Relaxed structures from a DFT study of these cases:
- an O vacancy near the interface of monoclinic HfO2(001) on amorphous SiO2
- an O vacancy with added N near the interface of monoclinic HfO2(001) on amorphous SiO2

They can include metastable forms and reference structures, such as a clean host or a free molecule. Learned potentials proposed many of the starting structures, and made any amorphous part.

A periodic cell (Hf50NO177Si39, charge +2, net moment 1 μB), relaxed in HSE06:
267
Lattice="11.4649 0 0 0.1224 11.5557 0 0 0 26.6217" pbc="T T T"
O 0.542 4.086 0.008
O 10.478 1.846 0.067
O 2.881 8.648 0.058
O 7.941 8.864 0.097
O 3.441 11.325 0.073
O 1.195 6.735 0.191
O 6.106 4.149 0.281
O 2.771 2.296 0.488
O 9.643 5.272 0.532
O 0.586 9.302 0.476
O 7.442 0.27 0.595
Hf 5.677 11.41 0.621
O 5.471 7.013 0.719
Hf 3.559 6.782 0.87
Hf 9.995 9.018 0.935
Hf 0.769 2.234 1.175
Hf 7.721 4.496 1.198
Hf 4.685 3.188 1.346
Hf 9.112 0.8 1.366
Hf 0.119 5.587 1.542
Hf 2.391 10.099 1.514
Hf 6.814 8.009 1.643
O 3.586 4.914 1.73
O 1.177 0.317 1.758
O 8.277 2.694 1.786
O 5.822 9.737 1.856
O 10.617 7.357 1.984
O 5.446 1.459 2.344
O 7.729 6.17 2.431
O 10.105 10.698 2.375
O 0.882 3.777 2.507
O 3.262 8.353 2.534
O 10.8 1.748 2.707
O 8.6 8.673 2.71
O 6.281 4.029 2.799
O 1.634 6.268 2.817
O 3.821 10.96 2.776
O 3.502 2.846 3.193
O 10.317 5.123 3.217
O 1.219 9.733 3.234
O 8.127 0.563 3.267
O 5.87 7.583 3.462
Hf 7.112 2.288 3.64
Hf 2.592 4.617 3.644
Hf 0.309 11.548 3.608
Hf 9.477 6.964 3.669
Hf 4.81 9.345 3.706
Hf 3.943 1.054 3.992
Hf 10.825 3.353 4.105
Hf 6.296 5.691 4.123
Hf 1.745 7.933 4.077
Hf 8.64 10.305 4.066
O 1.907 0.775 4.403
O 6.627 10.043 4.435
O 8.821 3.044 4.476
O 4.296 5.382 4.451
O 11.199 7.573 4.543
O 5.833 1.307 5.027
O 10.512 10.56 5.028
O 1.271 3.632 5.073
O 8.184 5.928 5.087
O 3.609 8.245 5.124
O 11.119 1.472 5.317
O 4.346 10.716 5.335
O 6.566 3.769 5.377
O 2.035 6.067 5.391
O 8.928 8.378 5.379
O 3.563 2.053 5.871
O 10.461 4.36 5.937
O 1.332 8.988 5.885
O 8.251 11.278 5.934
O 5.929 6.578 6.022
Hf 1.567 1.743 6.236
Hf 8.449 4.048 6.297
Hf 3.908 6.332 6.31
Hf 10.834 8.61 6.3
Hf 6.249 10.963 6.261
Hf 9.869 0.446 6.662
Hf 5.281 2.736 6.686
Hf 0.736 5.049 6.726
Hf 7.665 7.333 6.745
Hf 3.073 9.661 6.688
O 8.895 2.232 7.108
O 4.322 4.514 7.132
O 6.644 9.095 7.051
O 2.118 11.464 7.058
O 11.248 6.824 7.185
O 10.828 10.29 7.633
O 6.171 1.044 7.679
O 1.608 3.345 7.697
O 8.521 5.642 7.737
O 3.948 7.95 7.713
O 0.058 1.286 7.937
O 4.746 10.521 7.938
O 6.957 3.618 8.017
O 2.408 5.895 8.001
O 9.324 8.164 8.075
O 8.819 0.136 8.535
O 4.21 2.401 8.519
O 1.959 9.292 8.457
O 11.139 4.696 8.602
O 6.604 7.015 8.661
Hf 1.075 11.117 8.84
Hf 7.862 1.912 8.909
Hf 3.257 4.17 8.934
Hf 5.607 8.781 8.868
Hf 10.175 6.436 9.017
Hf 9.352 9.882 9.23
Hf 4.692 0.602 9.288
Hf 0.098 2.862 9.345
Hf 2.443 7.514 9.309
Hf 7.018 5.183 9.401
O 7.368 9.521 9.591
O 2.699 0.196 9.716
O 9.554 2.611 9.799
O 4.999 4.913 9.846
O 0.459 7.138 9.816
O 11.225 10.037 10.198
O 6.59 0.859 10.309
O 1.948 3.146 10.31
O 8.861 5.354 10.339
O 4.325 7.739 10.321
O 0.418 0.928 10.525
O 5.122 10.202 10.534
O 7.248 3.317 10.643
O 2.703 5.615 10.63
O 9.659 7.748 11.007
O 2.046 8.878 10.994
O 4.288 1.687 11.061
O 8.96 10.754 11.1
O 11.172 3.871 11.264
Hf 7.052 10.415 11.416
Hf 2.315 1.18 11.533
Hf 9.157 3.702 11.592
Hf 4.603 5.933 11.586
O 6.62 6.128 11.556
Hf 0.126 8.31 11.551
Hf 3.715 9.396 11.787
Hf 10.739 11.371 11.845
Hf 6.033 2.199 11.893
Hf 1.46 4.553 11.993
O 9.41 1.535 12.128
Hf 8.223 7.095 12.374
O 7.099 8.744 12.362
O 3.266 11.166 12.393
O 4.958 3.978 12.495
O 1.217 6.964 12.672
O 2.496 2.926 12.82
O 10.98 9.673 12.786
O 6.179 0.165 12.88
O 3.838 7.696 12.929
O 0.752 0.556 13.034
O 9.477 5.335 12.983
O 7.561 2.897 13.235
O 3.139 5.393 13.236
N 9.224 0.895 13.314
Si 3.877 3.361 13.587
Si 2.558 6.885 13.598
O 4.734 1.899 13.713
O 0.52 4.756 13.734
O 9.981 3.156 13.994
Si 10.469 4.706 14.178
O 1.727 9.779 14.209
Si 5.367 0.488 14.262
Si 8.648 2.3 14.288
O 8.453 7.286 14.336
Si 1.078 11.293 14.413
O 4.48 10.99 14.915
O 3.729 3.689 15.118
O 2.327 7.398 15.106
O 11.145 11.159 15.223
O 2.027 0.483 15.374
O 6.44 0.759 15.399
Si 1.812 8.867 15.57
O 10.297 5.033 15.727
O 9.25 9.334 15.725
Si 8.548 7.867 15.832
O 8.307 2.286 15.856
Si 3.341 11.185 16.081
O 0.347 8.84 16.224
Si 10.636 9.975 16.22
Si 6.887 1.809 16.54
O 7.077 7.941 16.48
O 2.846 9.699 16.508
O 5.862 3.051 16.605
Si 4.416 3.799 16.568
O 4.559 5.383 16.743
O 9.393 7.02 16.94
Si 10.416 5.795 17.151
O 3.723 0.508 17.323
O 0.45 6.339 17.422
O 3.396 3.118 17.605
O 4.803 7.879 17.665
O 10.445 10.593 17.671
Si 6.324 8.441 17.814
O 6.518 10.039 17.822
O 7.028 1.056 17.941
Si 4.335 6.364 18.004
Si 3.161 1.686 18.318
O 10.093 4.831 18.428
O 2.819 6.315 18.482
O 1.609 1.451 18.668
Si 1.275 6.556 18.804
Si 7.039 11.217 18.8
O 5.305 5.745 19.13
O 6.861 7.842 19.237
Si 10.104 10.862 19.22
O 1.113 8.043 19.373
O 8.504 10.932 19.407
O 10.701 0.68 19.628
O 4.059 1.677 19.636
Si 10.882 4.545 19.849
Si 0.546 1.57 19.904
O 0.689 5.54 19.904
O 11.473 3.068 19.972
O 5.925 11.278 19.957
Si 6.358 6.534 20.058
O 10.712 9.687 20.137
O 7.599 5.575 20.377
Si 0.712 9.1 20.498
O 1.863 10.25 20.482
Si 4.86 0.787 20.714
O 9.929 4.793 21.125
O 1.299 1.114 21.277
O 5.919 1.746 21.448
O 5.547 6.849 21.438
O 3.732 0.064 21.643
Si 8.434 5.03 21.648
Si 2.254 11.316 21.652
O 5.267 4.219 21.904
O 0.641 8.511 22.008
O 7.779 3.624 22.175
Si 6.275 3.028 22.338
Si 5.07 5.716 22.496
O 8.371 6.186 22.8
O 3.569 5.834 23.024
O 1.738 10.643 23.056
Si 0.78 9.343 23.389
O 6.006 5.817 23.814
O 6.025 2.486 23.854
O 10.798 9.802 23.925
Si 7.386 6.586 24.033
O 10.136 0.693 24.297
O 1.678 4.758 24.299
O 7.106 8.148 24.274
O 11.272 2.973 24.375
Si 3.21 5.194 24.477
O 8.294 10.393 24.46
O 3.505 1.421 24.555
O 1.345 8.392 24.566
O 10.655 5.463 24.745
Si 4.775 2.435 24.849
Si 9.82 10.756 24.763
O 4.088 3.884 24.871
Si 0.329 4.363 25.019
Si 11.091 1.611 25.171
Si 7.282 9.417 25.269
O 8.089 6.005 25.388
O 3.465 6.229 25.639
O 1.116 1.073 25.676
O 5.95 10.205 25.679
Si 9.659 6.182 25.78
Si 2.755 1.092 25.952
O 10.122 7.688 26.003
Si 1.385 8.212 26.159
O 5.181 1.829 26.326
O 9.972 10.762 26.387

A periodic cell (Hf50NO177Si39, charge +2, net moment 1 μB), relaxed in HSE06:
267
Lattice="11.4649 0 0 0.1224 11.5557 0 0 0 26.6217" pbc="T T T"
O 0.521 4.091 0.022
O 10.484 1.843 0.071
O 2.886 8.655 0.057
O 7.945 8.875 0.097
O 3.446 11.334 0.078
O 1.205 6.737 0.21
O 6.118 4.159 0.287
O 2.774 2.307 0.493
O 9.64 5.294 0.535
O 0.595 9.309 0.483
O 7.452 0.289 0.594
Hf 5.686 11.427 0.63
O 5.484 7.028 0.72
Hf 3.573 6.796 0.874
Hf 10.002 9.032 0.937
Hf 0.774 2.25 1.18
Hf 7.73 4.516 1.205
Hf 9.119 0.815 1.369
Hf 4.696 3.204 1.353
Hf 2.403 10.111 1.514
Hf 0.125 5.599 1.552
Hf 6.828 8.023 1.647
O 3.601 4.933 1.738
O 1.187 0.329 1.758
O 8.297 2.717 1.796
O 5.843 9.754 1.864
O 10.631 7.372 1.989
O 5.462 1.48 2.352
O 7.743 6.191 2.441
O 10.12 10.718 2.378
O 0.902 3.793 2.516
O 3.28 8.373 2.539
O 10.817 1.769 2.716
O 8.617 8.693 2.709
O 6.298 4.052 2.807
O 1.645 6.286 2.83
O 3.839 10.983 2.77
O 3.524 2.872 3.202
O 10.325 5.14 3.222
O 1.24 9.755 3.244
O 8.136 0.583 3.259
O 5.885 7.606 3.467
Hf 0.215 0.017 3.61
Hf 7.139 2.316 3.645
Hf 2.615 4.643 3.653
Hf 9.498 6.99 3.673
Hf 4.833 9.371 3.706
Hf 3.966 1.076 3.992
Hf 10.854 3.377 4.115
Hf 6.316 5.716 4.132
Hf 1.768 7.954 4.086
Hf 8.667 10.333 4.062
O 1.93 0.812 4.401
O 6.654 10.065 4.439
O 8.852 3.048 4.504
O 4.318 5.41 4.463
O 11.222 7.598 4.549
O 5.855 1.343 5.027
O 10.54 10.588 5.029
O 1.299 3.662 5.085
O 8.211 5.959 5.095
O 3.636 8.275 5.134
O 11.152 1.506 5.326
O 4.374 10.75 5.324
O 6.6 3.805 5.376
O 2.06 6.097 5.403
O 8.955 8.414 5.375
O 3.591 2.082 5.882
O 10.495 4.412 5.932
O 1.362 9.008 5.897
O 8.281 11.354 5.907
O 5.958 6.619 6.027
Hf 1.597 1.777 6.244
Hf 8.485 4.096 6.303
Hf 3.933 6.376 6.321
Hf 10.863 8.646 6.3
Hf 6.281 11.005 6.25
Hf 9.903 0.481 6.658
Hf 5.31 2.78 6.683
Hf 0.768 5.082 6.74
Hf 7.698 7.373 6.746
Hf 3.105 9.699 6.691
O 2.128 11.487 7.036
O 4.364 4.559 7.138
O 6.708 9.151 7.06
O 9 2.311 7.174
O 11.284 6.857 7.193
O 10.864 10.335 7.625
O 6.221 1.097 7.669
O 1.637 3.387 7.713
O 8.558 5.687 7.748
O 4.001 7.995 7.73
O 4.788 10.571 7.905
O 0.094 1.325 7.961
O 6.999 3.66 7.99
O 2.455 5.943 8.011
O 9.368 8.207 8.067
O 8.819 0.161 8.482
O 4.265 2.459 8.53
O 2.025 9.346 8.476
O 11.124 4.707 8.62
O 6.64 7.062 8.651
Hf 1.106 11.148 8.844
Hf 7.898 1.937 8.891
Hf 3.294 4.224 8.937
Hf 5.66 8.84 8.871
Hf 10.246 6.516 9.021
Hf 9.38 9.935 9.224
Hf 4.726 0.642 9.268
Hf 2.55 7.579 9.35
Hf 0.138 2.894 9.373
Hf 7.017 5.234 9.37
O 7.411 9.556 9.621
O 2.721 0.296 9.66
O 0.559 7.193 9.779
O 5.036 4.944 9.861
O 9.602 2.468 10.001
O 11.272 10.079 10.189
O 6.615 0.885 10.282
O 1.985 3.184 10.311
O 8.877 5.426 10.351
O 4.445 7.748 10.366
O 7.287 3.366 10.549
O 5.148 10.249 10.47
O 0.434 0.953 10.572
O 2.763 5.642 10.64
O 9.795 7.706 10.954
O 2.18 8.879 11.035
O 8.999 10.874 11.023
O 4.362 1.648 11.084
O 11.237 3.941 11.261
Hf 2.324 1.223 11.488
Hf 9.207 3.846 11.516
Hf 0.243 8.345 11.506
Hf 7.077 10.438 11.472
Hf 4.639 5.985 11.617
O 6.67 6.107 11.566
Hf 6.172 2.25 11.825
Hf 3.876 9.531 11.891
Hf 10.728 11.38 11.877
Hf 1.558 4.569 12.039
Hf 8.318 7.032 12.337
O 7.388 8.726 12.272
O 2.992 11.166 12.375
O 5.024 3.902 12.532
O 7.561 0.595 12.719
O 1.227 6.962 12.674
O 10.959 9.689 12.731
O 2.585 2.872 12.806
O 7.761 3.112 13.045
O 9.63 5.275 13.019
O 3.874 7.774 12.963
O 5.569 10.694 13.009
N 8.809 0.813 13.13
O 0.551 0.659 13.176
O 3.192 5.475 13.22
O 4.908 1.667 13.615
Si 4.013 3.107 13.554
Si 2.587 6.949 13.591
O 0.637 4.655 13.792
O 10.121 2.965 13.918
Si 8.677 2.291 14.128
Si 10.576 4.548 14.184
Si 5.175 0.128 14.259
O 8.339 7.111 14.31
O 1.587 9.876 14.306
Si 0.853 11.347 14.528
O 3.76 3.492 15.052
O 2.285 7.463 15.088
O 4.107 11.093 15.115
O 10.852 11.084 15.187
O 6.384 0.404 15.28
O 8.166 2.159 15.631
Si 1.656 8.872 15.596
O 1.665 0.502 15.652
O 10.309 4.817 15.733
O 9.064 9.177 15.718
Si 8.412 7.688 15.804
O 0.152 8.739 16.145
Si 10.434 9.862 16.185
Si 3.017 11.201 16.298
Si 6.825 1.534 16.359
O 5.774 2.748 16.521
Si 4.407 3.625 16.521
O 6.945 7.779 16.453
O 4.619 5.204 16.707
O 2.57 9.681 16.668
O 9.256 6.806 16.88
Si 10.332 5.639 17.137
O 0.32 6.279 17.43
O 3.489 0.43 17.553
O 3.333 3.061 17.57
O 4.692 7.734 17.623
O 10.29 10.467 17.646
O 7.098 0.846 17.774
Si 6.208 8.309 17.781
O 6.41 9.903 17.816
Si 4.272 6.199 17.941
O 2.73 6.117 18.323
Si 3.034 1.727 18.427
O 10.021 4.684 18.424
Si 6.986 11.1 18.743
O 1.472 1.594 18.768
Si 1.224 6.395 18.772
O 5.186 5.635 19.142
O 6.757 7.726 19.2
Si 10.018 10.704 19.212
O 1.132 7.847 19.446
O 8.414 10.775 19.43
O 10.641 0.505 19.627
O 3.967 1.774 19.723
O 0.687 5.304 19.829
O 5.846 11.334 19.849
Si 10.787 4.439 19.865
Si 0.396 1.49 19.983
Si 6.255 6.437 20.041
O 10.67 9.504 20.07
O 11.176 2.92 20.157
O 7.502 5.491 20.368
Si 0.675 8.966 20.492
O 1.798 10.147 20.464
Si 4.802 0.792 20.696
O 9.877 4.885 21.117
O 1.2 0.997 21.312
O 5.478 6.798 21.426
O 5.878 1.696 21.482
Si 8.374 5.021 21.643
Si 2.208 11.219 21.627
O 3.803 11.554 21.579
O 5.249 4.182 21.944
O 0.584 8.434 22.024
O 7.766 3.591 22.175
Si 6.265 2.988 22.351
Si 5.036 5.685 22.515
O 8.301 6.186 22.783
O 3.535 5.803 23.037
O 1.746 10.548 23.046
Si 0.757 9.281 23.39
O 5.965 5.832 23.834
O 6.039 2.467 23.877
O 10.79 9.78 23.93
Si 7.351 6.595 24.037
O 10.151 0.681 24.294
O 1.674 4.732 24.332
O 7.085 8.159 24.28
O 11.247 2.978 24.385
Si 3.201 5.179 24.5
O 8.293 10.398 24.461
O 3.514 1.421 24.563
O 1.324 8.345 24.577
O 10.651 5.474 24.747
Si 9.823 10.749 24.762
Si 4.783 2.431 24.863
O 4.097 3.88 24.892
Si 0.31 4.362 25.032
Si 11.092 1.608 25.173
Si 7.278 9.427 25.272
O 8.085 6.021 25.381
O 1.122 1.084 25.675
O 3.464 6.224 25.651
O 5.952 10.222 25.689
Si 9.653 6.198 25.778
Si 2.759 1.1 25.958
O 10.125 7.7 26.009
Si 1.387 8.21 26.171
O 5.186 1.836 26.343
O 9.977 10.764 26.386

A periodic cell (Hf50NO177Si39, charge +1), relaxed in HSE06:
267
Lattice="11.4649 0 0 0.1224 11.5557 0 0 0 26.6217" pbc="T T T"
O 0.522 4.091 0.03
O 10.488 1.841 0.077
O 2.884 8.655 0.064
O 7.944 8.872 0.103
O 3.45 11.334 0.081
O 1.199 6.738 0.21
O 6.124 4.163 0.29
O 2.774 2.308 0.495
O 9.638 5.295 0.537
O 0.593 9.309 0.49
O 7.454 0.283 0.6
Hf 5.686 11.428 0.65
O 5.48 7.028 0.729
Hf 3.57 6.797 0.894
Hf 10.001 9.032 0.949
Hf 0.775 2.249 1.192
Hf 7.732 4.513 1.218
Hf 9.119 0.814 1.38
Hf 4.702 3.206 1.363
Hf 2.404 10.111 1.524
Hf 0.126 5.6 1.565
O 3.603 4.93 1.741
Hf 6.827 8.018 1.66
O 1.189 0.329 1.76
O 8.298 2.713 1.795
O 5.844 9.751 1.867
O 10.629 7.371 1.993
O 5.462 1.474 2.346
O 10.12 10.714 2.377
O 0.902 3.792 2.523
O 7.743 6.187 2.45
O 3.281 8.37 2.543
O 10.817 1.767 2.719
O 8.616 8.689 2.714
O 6.296 4.047 2.81
O 1.652 6.285 2.829
O 3.845 10.981 2.769
O 3.529 2.873 3.206
O 10.33 5.142 3.228
O 1.243 9.755 3.248
O 8.141 0.584 3.266
O 5.885 7.603 3.474
Hf 0.215 0.017 3.622
Hf 7.14 2.316 3.659
Hf 2.615 4.641 3.668
Hf 9.497 6.989 3.689
Hf 4.833 9.37 3.718
Hf 3.965 1.074 4.001
Hf 10.854 3.376 4.13
Hf 6.316 5.712 4.149
Hf 1.769 7.952 4.1
Hf 8.664 10.328 4.074
O 1.93 0.809 4.4
O 6.651 10.062 4.438
O 8.851 3.06 4.495
O 4.318 5.41 4.465
O 11.224 7.593 4.551
O 5.854 1.342 5.017
O 10.539 10.589 5.024
O 1.302 3.663 5.088
O 8.215 5.957 5.104
O 3.638 8.275 5.138
O 11.154 1.504 5.323
O 4.373 10.75 5.326
O 6.601 3.802 5.376
O 2.062 6.097 5.407
O 8.957 8.409 5.38
O 3.589 2.076 5.882
O 10.496 4.4 5.947
O 1.36 9.001 5.899
O 8.278 11.332 5.911
O 5.959 6.609 6.035
Hf 1.595 1.771 6.258
Hf 8.481 4.091 6.319
Hf 3.931 6.373 6.339
Hf 10.862 8.634 6.318
Hf 6.276 10.993 6.265
Hf 9.9 0.473 6.663
Hf 5.308 2.775 6.69
Hf 3.103 9.696 6.708
Hf 0.769 5.082 6.761
Hf 7.7 7.365 6.77
O 2.127 11.483 7.037
O 8.973 2.289 7.135
O 4.36 4.555 7.136
O 6.702 9.137 7.06
O 11.286 6.854 7.203
O 6.206 1.089 7.641
O 10.861 10.323 7.616
O 1.639 3.378 7.712
O 3.995 7.987 7.735
O 8.565 5.671 7.765
O 4.784 10.556 7.909
O 0.092 1.319 7.953
O 6.996 3.655 7.994
O 2.455 5.938 8.017
O 9.364 8.191 8.07
O 8.829 0.159 8.481
O 4.261 2.456 8.528
O 2.017 9.343 8.475
O 11.155 4.721 8.637
O 6.65 7.051 8.663
Hf 7.897 1.932 8.891
Hf 5.66 8.831 8.894
Hf 1.09 11.145 8.859
Hf 3.298 4.221 8.951
Hf 10.243 6.508 9.059
Hf 9.371 9.924 9.234
Hf 4.713 0.638 9.274
Hf 0.143 2.89 9.38
Hf 7.039 5.221 9.405
Hf 2.538 7.581 9.369
O 7.397 9.564 9.617
O 2.703 0.288 9.666
O 0.554 7.2 9.796
O 9.608 2.518 9.916
O 5.041 4.931 9.864
O 6.595 0.885 10.217
O 11.264 10.089 10.176
O 2.003 3.182 10.315
O 8.893 5.396 10.387
O 4.44 7.74 10.368
O 5.143 10.248 10.475
O 0.417 0.976 10.572
O 7.313 3.338 10.554
O 2.759 5.638 10.645
O 9.788 7.725 10.936
O 2.178 8.89 11.032
O 8.989 10.838 11.013
O 4.36 1.615 11.096
O 11.25 3.889 11.284
Hf 2.316 1.213 11.501
O 6.662 6.107 11.547
Hf 0.225 8.404 11.517
Hf 7.078 10.463 11.499
Hf 9.215 3.758 11.574
Hf 4.635 5.964 11.625
Hf 6.207 2.215 11.832
Hf 3.882 9.53 11.898
Hf 10.662 11.472 11.905
Hf 1.558 4.555 12.048
Hf 8.319 7.02 12.318
O 7.398 8.726 12.261
O 2.986 11.156 12.384
O 5.007 3.894 12.521
O 7.491 0.669 12.641
O 1.214 7.009 12.683
O 10.938 9.742 12.731
O 2.576 2.862 12.823
N 8.901 0.992 12.898
O 9.645 5.325 12.986
O 3.877 7.769 12.964
O 5.545 10.651 13.025
O 7.681 3.205 13.094
O 0.568 0.679 13.18
O 3.173 5.481 13.22
Si 4.021 3.085 13.545
O 4.895 1.643 13.622
Si 2.577 6.96 13.584
O 0.632 4.69 13.795
O 10.088 3.038 13.864
Si 8.668 2.262 14.027
Si 10.562 4.591 14.164
Si 5.174 0.107 14.26
O 8.32 7.103 14.305
O 1.589 9.874 14.303
Si 0.857 11.349 14.518
O 3.791 3.501 15.042
O 2.295 7.463 15.092
O 4.105 11.075 15.127
O 10.867 11.084 15.198
O 6.372 0.365 15.292
O 8.198 2.099 15.559
Si 1.65 8.867 15.588
O 1.669 0.501 15.651
O 10.303 4.847 15.721
O 9.056 9.177 15.706
Si 8.4 7.69 15.789
O 0.142 8.719 16.122
Si 10.432 9.852 16.165
Si 6.869 1.517 16.315
Si 3.011 11.192 16.297
O 6.936 7.784 16.45
O 5.82 2.741 16.5
Si 4.454 3.615 16.502
O 4.655 5.195 16.715
O 2.547 9.677 16.675
O 9.241 6.82 16.885
Si 10.319 5.653 17.127
O 0.307 6.292 17.435
O 3.477 0.412 17.565
O 3.376 3.05 17.552
O 4.689 7.73 17.627
O 10.295 10.432 17.641
O 7.136 0.844 17.748
Si 6.203 8.312 17.777
O 6.41 9.905 17.822
Si 4.272 6.191 17.935
O 2.725 6.103 18.301
Si 3.045 1.73 18.413
O 10.014 4.689 18.413
Si 7.004 11.111 18.723
O 1.48 1.632 18.756
Si 1.224 6.387 18.765
O 5.165 5.639 19.16
O 6.75 7.726 19.2
Si 10.028 10.692 19.198
O 8.425 10.775 19.425
O 1.145 7.831 19.46
O 10.662 0.494 19.601
O 3.966 1.781 19.72
O 0.688 5.289 19.818
O 5.867 11.359 19.835
Si 10.779 4.436 19.85
Si 0.401 1.494 19.963
Si 6.244 6.442 20.044
O 11.156 2.913 20.15
O 10.679 9.5 20.072
O 7.491 5.493 20.368
Si 0.684 8.959 20.492
O 1.808 10.14 20.46
Si 4.81 0.8 20.684
O 9.871 4.888 21.105
O 1.208 0.997 21.291
O 5.477 6.807 21.435
O 5.874 1.705 21.485
Si 8.37 5.027 21.638
Si 2.216 11.22 21.614
O 3.812 11.551 21.565
O 5.245 4.19 21.951
O 0.593 8.436 22.028
O 7.763 3.599 22.177
Si 6.261 2.995 22.355
Si 5.036 5.693 22.523
O 8.301 6.194 22.775
O 3.537 5.813 23.049
O 1.751 10.556 23.037
Si 0.763 9.29 23.391
O 5.971 5.837 23.838
O 6.039 2.472 23.881
O 10.793 9.79 23.923
Si 7.357 6.603 24.036
O 10.15 0.685 24.301
O 1.676 4.734 24.339
O 7.085 8.165 24.282
O 11.252 2.978 24.393
Si 3.203 5.185 24.512
O 8.296 10.396 24.465
O 3.516 1.425 24.568
O 1.328 8.359 24.582
O 10.655 5.475 24.752
Si 9.825 10.75 24.767
Si 4.785 2.435 24.871
O 4.101 3.885 24.894
Si 0.313 4.363 25.042
Si 11.095 1.607 25.181
Si 7.279 9.431 25.283
O 8.093 6.025 25.373
O 1.126 1.077 25.672
O 3.463 6.228 25.663
O 5.953 10.227 25.695
Si 9.657 6.202 25.784
Si 2.76 1.1 25.964
O 10.127 7.704 26.008
Si 1.386 8.212 26.178
O 5.189 1.84 26.347
O 9.981 10.761 26.387
